Relaxed structures: I41/amd TiO2(112) on P2/c Lu2WO6(100)

2 cells of TiO2(112) on 1 of Lu2WO6(100), with [1-10] along [010]; the film is strained by +1.7% and −2.7% in the plane and +0.9% along its normal. The learned potential PET-MAD placed the film on the substrate, for up to three pairs of terminations. DFT then relaxed up to 6 Å on each side of the interface, with the rest of the substrate held and the rest of the film rigid, and the same atoms of each slab alone.

The interface (24 Lu, 136 O, 32 Ti and 12 W atoms), relaxed in r2SCAN+rVV10:
204
Lattice="5.2086 0 0 0 11.1055 0 0 0 53.76" pbc="T T F"
O 4.827 1.663 6.695
O 0.632 6.899 6.662
Lu 1.063 3.224 7.278
O 3.104 10.812 7.488
O 2.074 5.017 7.712
W 4.008 1.035 8.197
O 2.671 2.423 8.257
W 1.251 6.793 8.252
O 2.708 7.952 8.342
O 5.172 2.927 8.966
O 0.293 8.325 8.993
Lu 1.792 9.831 9.022
O 0.232 0.312 9.099
Lu 3.547 4.454 9.205
O 5.096 5.864 9.241
O 2.907 0.546 9.977
O 2.461 6.074 10.113
Lu 4.005 7.578 10.393
Lu 1.265 1.981 10.528
O 2.772 3.5 10.941
O 2.453 9.113 10.92
O 5.092 9.329 11.548
O 0.137 3.743 11.573
Lu 1.642 5.328 11.932
Lu 3.568 10.828 11.942
O 5.039 1.336 11.992
O 0.17 6.928 12.005
W 3.932 3.013 12.518
W 1.277 8.565 12.518
O 2.504 1.693 12.591
O 2.705 7.246 12.591
O 3.386 4.669 13.166
O 1.823 10.222 13.166
O 0.727 5.125 14.002
O 4.481 10.677 14.002
Lu 0.957 1.065 14.109
Lu 4.252 6.618 14.109
O 4.481 2.559 14.217
O 0.727 8.112 14.217
O 1.823 3.015 15.052
O 3.386 8.568 15.052
O 2.504 0.438 15.627
O 2.705 5.991 15.627
W 1.277 4.671 15.7
W 3.932 10.224 15.7
O 5.023 0.779 16.195
O 0.185 6.331 16.195
Lu 3.568 2.396 16.253
Lu 1.641 7.948 16.253
O 5.043 3.934 16.642
O 0.165 9.486 16.642
O 2.411 4.149 17.28
O 2.797 9.702 17.28
Lu 1.242 0.105 17.71
Lu 3.966 5.658 17.71
O 2.797 1.613 18.141
O 2.411 7.166 18.141
O 0.165 1.829 18.779
O 5.043 7.382 18.779
Lu 1.641 3.367 19.167
O 0.185 4.984 19.226
Lu 3.568 8.92 19.167
O 5.023 10.537 19.226
W 3.932 1.091 19.72
W 1.277 6.644 19.72
O 2.705 5.325 19.794
O 2.504 10.878 19.794
O 3.386 2.748 20.369
O 1.823 8.301 20.369
O 0.727 3.204 21.204
O 4.481 8.757 21.204
Lu 4.252 4.697 21.312
Lu 0.957 10.25 21.312
O 4.481 0.638 21.419
O 0.727 6.191 21.419
O 1.823 1.094 22.255
O 3.386 6.647 22.255
O 2.71 4.048 22.825
O 2.527 9.686 22.826
W 1.282 2.732 22.899
W 3.903 8.325 22.896
O 0.185 4.41 23.38
Lu 1.596 6.055 23.42
O 5.036 9.945 23.435
Lu 3.542 0.449 23.527
O 5.022 1.998 23.808
O 0.006 7.522 23.981
O 2.642 7.804 24.361
O 2.38 2.2 24.494
Lu 3.984 3.665 24.833
Lu 1.246 9.376 25.076
O 2.543 5.277 25.217
O 2.802 10.882 25.529
O 0.079 5.538 25.926
Lu 3.729 7.053 26.034
O 0.113 11.06 26.28
O 0.315 3.082 26.378
O 5.019 8.661 26.429
Lu 1.723 1.38 26.551
O 2.825 3.351 26.803
W 1.461 4.716 26.788
O 2.65 8.719 26.787
W 3.917 10.07 27.176
O 2.57 6.022 27.628
O 3.514 0.958 27.949
Lu 4.358 2.909 28.304
O 0.615 4.542 28.438
O 2.172 10.205 28.555
O 4.724 9.725 28.743
O 1.169 1.92 28.782
O 0.848 7.262 28.993
O 3.013 4.263 29.342
Ti 2.308 6.245 29.644
Ti 1.085 8.932 29.598
Ti 2.408 0.568 29.716
Ti 1.52 3.487 29.998
O 2.637 8.026 30.424
O 1.313 10.7 30.785
O 3.948 0.433 30.894
O 2.361 2.212 30.948
O 4.966 3.239 30.876
O 1.297 5.269 30.856
O 3.853 6.044 30.979
O 0.002 8.685 31.202
Ti 5.01 4.997 32.041
Ti 3.768 7.705 31.961
Ti 5.099 10.434 32.029
Ti 3.886 2.124 32.063
O 5.189 1.137 32.942
O 3.686 9.503 32.923
O 3.781 3.884 32.958
O 5.02 6.642 33.042
O 2.447 7.41 33.342
O 1.156 4.597 33.434
O 2.609 1.8 33.498
O 1.098 10.145 33.492
Ti 1.198 0.803 34.374
Ti 2.493 3.579 34.375
Ti 1.198 6.355 34.374
Ti 2.493 9.131 34.375
O 1.196 2.539 35.352
O 2.495 5.316 35.351
O 1.196 8.091 35.352
O 2.495 10.869 35.351
O 5.098 0.508 35.754
O 3.798 3.281 35.756
O 5.098 6.06 35.754
O 3.798 8.834 35.756
Ti 5.098 2.244 36.73
Ti 3.802 5.021 36.73
Ti 5.098 7.796 36.73
Ti 3.802 10.573 36.73
O 3.8 1.204 37.707
O 5.099 3.982 37.706
O 3.8 6.757 37.707
O 5.099 9.534 37.706
O 1.193 1.947 38.111
O 2.494 4.726 38.109
O 1.193 7.499 38.111
O 2.494 10.278 38.109
Ti 2.493 0.909 39.085
Ti 1.198 3.686 39.084
Ti 2.493 6.462 39.085
Ti 1.198 9.239 39.084
O 2.495 2.647 40.061
O 1.196 5.422 40.062
O 2.495 8.2 40.061
O 1.196 10.975 40.062
O 3.798 0.612 40.466
O 5.098 3.391 40.464
O 3.798 6.165 40.466
O 5.098 8.944 40.464
Ti 3.802 2.351 41.44
Ti 5.098 5.127 41.44
Ti 3.802 7.904 41.44
Ti 5.098 10.68 41.44
O 5.131 1.306 42.4
O 3.766 4.081 42.399
O 5.131 6.858 42.4
O 3.766 9.634 42.399
O 2.519 2.006 42.809
O 1.166 4.781 42.814
O 2.519 7.559 42.809
O 1.166 10.333 42.814
Ti 1.281 0.979 43.771
Ti 2.41 3.754 43.771
Ti 1.281 6.532 43.771
Ti 2.41 9.307 43.771
O 1.156 2.671 44.774
O 2.534 5.449 44.774
O 1.156 8.224 44.774
O 2.534 11.002 44.774
O 5.198 0.548 45.104
O 3.702 3.324 45.102
O 5.198 6.101 45.104
O 3.702 8.876 45.102
Ti 4.88 2.451 46.088
Ti 4.017 5.228 46.085
Ti 4.88 8.004 46.088
Ti 4.017 10.78 46.085
O 3.844 1.197 47.058
O 5.05 3.975 47.059
O 3.844 6.75 47.058
O 5.05 9.528 47.059

The strained slab of I41/amd TiO2(112) alone (64 O and 32 Ti atoms), relaxed in r2SCAN+rVV10:
96
Lattice="5.2086 0 0 0 11.1055 0 0 0 32" pbc="T T F"
O 1.24 1.913 6.846
O 2.435 4.69 6.845
O 1.239 7.466 6.846
O 2.436 10.243 6.845
Ti 2.279 0.663 7.808
Ti 1.398 3.44 7.808
Ti 2.279 6.216 7.808
Ti 1.399 8.992 7.808
O 2.575 2.577 8.805
O 1.105 5.353 8.808
O 2.577 8.13 8.804
O 1.104 10.906 8.807
O 3.762 0.446 9.121
O 5.124 3.223 9.121
O 3.763 5.999 9.121
O 5.126 8.775 9.123
Ti 3.863 2.121 10.132
Ti 5.024 4.897 10.133
Ti 3.863 7.673 10.132
Ti 5.024 10.45 10.133
O 5.108 1.106 11.1
O 3.779 3.881 11.101
O 5.107 6.658 11.101
O 3.779 9.434 11.101
O 2.512 1.816 11.499
O 1.165 4.592 11.5
O 2.511 7.369 11.498
O 1.165 10.145 11.5
Ti 1.192 0.774 12.469
Ti 2.487 3.55 12.47
Ti 1.192 6.327 12.469
Ti 2.487 9.103 12.47
O 1.19 2.51 13.447
O 2.489 5.288 13.445
O 1.19 8.063 13.447
O 2.489 10.841 13.445
O 5.092 0.479 13.848
O 5.092 6.032 13.848
O 3.791 3.253 13.851
O 3.791 8.806 13.851
Ti 5.091 2.216 14.825
Ti 3.796 4.992 14.824
Ti 5.091 7.768 14.825
Ti 3.796 10.545 14.824
O 3.794 1.176 15.802
O 5.093 3.953 15.8
O 3.794 6.728 15.802
O 5.093 9.506 15.8
O 1.187 1.918 16.206
O 2.487 4.697 16.203
O 1.187 7.471 16.206
O 2.487 10.25 16.203
Ti 2.487 0.881 17.18
Ti 1.192 3.658 17.179
Ti 2.487 6.434 17.18
Ti 1.192 9.21 17.179
O 2.489 2.619 18.155
O 1.19 5.394 18.157
O 2.489 8.171 18.155
O 1.19 10.946 18.157
O 3.791 0.584 18.561
O 5.092 3.363 18.558
O 3.791 6.136 18.561
O 5.092 8.915 18.558
Ti 3.796 2.323 19.534
Ti 5.091 5.099 19.535
Ti 3.796 7.876 19.534
Ti 5.091 10.652 19.535
O 5.125 1.277 20.495
O 3.76 4.053 20.494
O 5.125 6.83 20.495
O 3.76 9.605 20.494
O 2.513 1.978 20.904
O 1.16 4.752 20.908
O 2.513 7.531 20.904
O 1.16 10.305 20.908
Ti 1.274 0.951 21.866
Ti 2.404 3.726 21.866
Ti 1.274 6.504 21.866
Ti 2.404 9.279 21.866
O 1.15 2.643 22.868
O 2.528 5.421 22.869
O 1.15 8.196 22.868
O 2.528 10.973 22.869
O 5.192 0.52 23.199
O 3.696 3.295 23.197
O 5.192 6.073 23.199
O 3.696 8.848 23.197
Ti 4.874 2.423 24.183
Ti 4.01 5.199 24.18
Ti 4.874 7.976 24.183
Ti 4.01 10.752 24.18
O 3.837 1.169 25.153
O 5.044 3.947 25.153
O 3.837 6.722 25.153
O 5.044 9.499 25.153

The interface (24 Lu, 136 O, 32 Ti and 12 W atoms), relaxed in r2SCAN+rVV10:
204
Lattice="5.2086 0 0 0 11.1055 0 0 0 56" pbc="T T F"
O 4.794 1.45 7.253
O 4.37 4.449 7.499
Lu 0.748 3.287 7.616
O 1.747 5.357 8.08
O 2.905 10.811 8.075
W 3.883 1.038 8.736
O 2.578 2.432 8.809
O 2.698 7.945 9.027
W 1.388 6.66 9.254
O 0.241 8.171 9.312
Lu 3.655 4.357 9.407
O 5.128 2.796 9.516
Lu 1.645 9.888 9.588
O 0.024 0.209 9.723
O 5.152 5.829 10.143
O 2.737 0.485 10.571
O 2.481 6.039 10.64
Lu 1.265 2.019 11.024
Lu 4.029 7.631 10.979
O 2.819 3.528 11.459
O 2.414 9.063 11.451
O 5.097 9.324 12.021
O 0.186 3.718 12.17
Lu 3.556 10.86 12.449
O 5.027 1.335 12.521
Lu 1.634 5.259 12.523
O 0.186 6.939 12.562
O 2.504 1.693 13.124
W 3.932 3.013 13.051
O 2.705 7.246 13.124
W 1.277 8.565 13.051
O 3.386 4.669 13.699
O 1.823 10.222 13.699
O 0.727 5.125 14.535
O 4.481 10.677 14.535
Lu 0.957 1.065 14.642
Lu 4.252 6.618 14.642
O 4.481 2.559 14.75
O 0.727 8.112 14.75
O 1.823 3.015 15.585
O 3.386 8.568 15.585
O 2.504 0.438 16.16
W 1.277 4.671 16.233
O 2.705 5.991 16.16
W 3.932 10.224 16.233
O 5.023 0.779 16.728
O 0.185 6.331 16.728
Lu 3.568 2.396 16.787
Lu 1.641 7.948 16.787
O 5.043 3.934 17.175
O 0.165 9.486 17.175
O 2.411 4.149 17.813
O 2.797 9.702 17.813
Lu 1.242 0.105 18.243
Lu 3.966 5.658 18.243
O 2.797 1.613 18.674
O 2.411 7.166 18.674
O 0.165 1.829 19.312
O 5.043 7.382 19.312
Lu 1.641 3.367 19.7
Lu 3.568 8.92 19.7
O 0.185 4.984 19.759
O 5.023 10.537 19.759
W 3.932 1.091 20.253
O 2.705 5.325 20.327
W 1.277 6.644 20.253
O 2.504 10.878 20.327
O 3.386 2.748 20.901
O 1.823 8.301 20.901
O 0.727 3.204 21.737
O 4.481 8.757 21.737
Lu 4.252 4.697 21.845
Lu 0.957 10.25 21.845
O 4.481 0.638 21.952
O 0.727 6.191 21.952
O 1.823 1.094 22.788
O 3.386 6.647 22.788
O 2.497 9.608 23.345
W 1.263 2.757 23.45
O 2.703 4.039 23.38
W 3.923 8.3 23.427
Lu 3.573 0.517 23.904
O 5.013 9.964 23.936
O 0.178 4.41 23.953
Lu 1.654 6 24.032
O 5.014 2.028 24.353
O 0.149 7.558 24.4
O 2.791 7.791 25.02
O 2.379 2.184 25.067
Lu 3.952 3.729 25.529
Lu 1.198 9.236 25.462
O 2.855 10.764 25.751
O 2.472 5.279 25.861
O 0.253 10.992 26.537
O 5.112 5.464 26.642
Lu 3.533 6.945 26.872
Lu 1.636 1.484 27.029
O 0.105 2.895 27.043
O 4.943 8.628 26.985
W 3.837 10.187 27.178
O 2.527 8.942 27.447
O 2.643 3.36 27.551
W 1.262 4.712 27.695
O 3.446 0.554 28.164
O 2.129 6.15 28.276
Lu 4.325 2.587 29.042
O 0.303 4.452 29.166
O 1.099 1.836 29.581
O 2.91 3.794 30.155
O 2.448 9.489 30.297
O 3.607 6.814 30.465
O 3.619 1.236 30.588
Ti 2.04 2.25 31.106
Ti 3.369 5.2 31.318
Ti 2.385 7.95 31.325
Ti 3.297 10.716 31.439
O 1.986 0.492 32.227
O 2.005 6.017 32.157
O 0.637 2.507 32.465
O 3.159 3.334 32.502
O 0.794 8.11 32.536
O 3.369 8.848 32.486
O 4.744 5.29 32.569
O 4.737 10.846 32.664
Ti 4.583 3.584 33.526
Ti 0.75 0.895 33.648
Ti 0.826 6.337 33.647
Ti 4.86 9.118 33.66
O 4.697 1.862 34.587
O 0.85 4.665 34.565
O 4.771 7.395 34.598
O 0.886 10.202 34.575
O 2.168 6.708 34.945
O 2.101 1.168 34.985
O 3.493 3.947 35.091
O 3.506 9.479 35.076
Ti 3.425 2.187 35.978
Ti 2.129 4.962 35.977
Ti 3.425 7.739 35.978
Ti 2.129 10.515 35.977
O 3.426 0.449 36.953
O 2.127 3.226 36.955
O 3.426 6.002 36.953
O 2.127 8.779 36.955
O 4.729 2.484 37.359
O 0.821 5.257 37.356
O 4.729 8.036 37.359
O 0.821 10.81 37.356
Ti 4.733 0.744 38.332
Ti 0.82 3.521 38.333
Ti 4.733 6.297 38.332
Ti 0.82 9.074 38.333
O 0.822 1.784 39.308
O 4.731 4.561 39.31
O 0.822 7.336 39.308
O 4.731 10.114 39.31
O 3.425 1.039 39.711
O 2.125 3.818 39.714
O 3.425 6.592 39.711
O 2.125 9.371 39.714
Ti 2.129 2.079 40.687
Ti 3.425 4.856 40.688
Ti 2.129 7.632 40.687
Ti 3.425 10.409 40.688
O 2.127 0.343 41.665
O 3.426 3.118 41.663
O 2.127 5.896 41.665
O 3.426 8.671 41.663
O 0.821 2.374 42.066
O 4.729 5.153 42.069
O 0.821 7.927 42.066
O 4.729 10.706 42.069
Ti 0.82 0.638 43.043
Ti 4.733 3.414 43.042
Ti 0.82 6.191 43.043
Ti 4.733 8.967 43.042
O 4.697 1.684 44.002
O 0.853 4.46 44.003
O 4.697 7.237 44.002
O 0.853 10.012 44.003
O 2.098 0.984 44.416
O 3.45 3.759 44.412
O 2.098 6.537 44.416
O 3.45 9.311 44.412
Ti 3.342 2.011 45.374
Ti 2.212 4.786 45.374
Ti 3.342 7.564 45.374
Ti 2.212 10.338 45.374
O 3.465 0.316 46.377
O 2.087 3.094 46.376
O 3.465 5.869 46.377
O 2.087 8.646 46.376
O 4.634 2.441 46.705
O 0.921 5.217 46.706
O 4.634 7.994 46.705
O 0.921 10.77 46.706
Ti 4.948 0.537 47.688
Ti 0.603 3.314 47.691
Ti 4.948 6.09 47.688
Ti 0.603 8.867 47.691
O 0.773 1.79 48.661
O 4.775 4.568 48.661
O 0.773 7.343 48.661
O 4.775 10.12 48.661
